Relaxed structures from a DFT study of the gas-phase silylation Pt(CH3)2(cod) + Si2H6 → Pt(SiH3)(CH3)(cod) + SiH3CH3; cod: 1,5-cyclooctadiene

They can include metastable forms and fragments. Learned potentials proposed many of the starting structures.

A free molecule (9 C, 18 H, 1 Pt and 1 Si atoms, singlet), relaxed in ωB97X-D3(BJ):
29
pbc="F F F"
Pt -0.691 0.272 -0.661
C -0.85 0.458 -2.716
H -0.222 -0.306 -3.211
H -0.455 1.45 -3.002
H -1.86 0.384 -3.148
C 1.257 -1.088 -0.662
H 1.108 -1.634 -1.6
C 1.64 0.224 -0.757
H 1.809 0.627 -1.761
C 2.046 1.13 0.384
H 1.91 2.167 0.038
H 3.127 1.015 0.586
C 1.245 0.932 1.686
H 1.676 0.121 2.289
H 1.352 1.842 2.296
C -0.241 0.673 1.469
H -0.908 1.5 1.734
C -0.829 -0.582 1.355
H -1.901 -0.649 1.574
C -0.116 -1.917 1.332
H 0.01 -2.291 2.365
H -0.785 -2.631 0.828
C 1.245 -1.914 0.609
H 2.042 -1.567 1.281
H 1.503 -2.952 0.349
Si -2.866 1.045 -0.674
H -3.355 1.368 0.708
H -3.065 2.285 -1.48
H -3.828 0.036 -1.213

An intermediate (10 C, 24 H, 1 Pt and 2 Si atoms, singlet), relaxed in ωB97X-D3(BJ):
37
pbc="F F F"
Pt 0.047 0.168 -0.684
C 2.041 0.971 -1.05
H 2.851 0.364 -0.62
H 2.106 1.988 -0.633
H 2.236 1.065 -2.13
C -0.543 1.8 -1.855
H -0.427 1.617 -2.931
H -1.594 2.076 -1.67
H 0.089 2.656 -1.581
C 1.114 -1.193 0.744
H 1.928 -1.622 0.155
C -0.158 -1.727 0.533
H -0.245 -2.55 -0.184
C -1.313 -1.614 1.508
H -1.17 -2.353 2.317
H -2.226 -1.922 0.978
C -1.523 -0.209 2.099
H -0.973 -0.102 3.046
H -2.586 -0.091 2.356
C -1.124 0.937 1.179
H -1.939 1.518 0.74
C 0.136 1.508 1.18
H 0.231 2.511 0.755
C 1.306 1.043 2.021
H 1.189 1.419 3.054
H 2.21 1.525 1.622
C 1.517 -0.482 2.032
H 0.973 -0.943 2.871
H 2.581 -0.688 2.222
Si 0.685 -1.029 -2.575
H 2.006 -1.675 -2.325
H 0.804 -0.178 -3.786
H -0.242 -2.151 -2.914
Si -2.099 -0.547 -1.463
H -2.266 -0.258 -2.916
H -3.224 0.169 -0.783
H -2.399 -2.002 -1.312
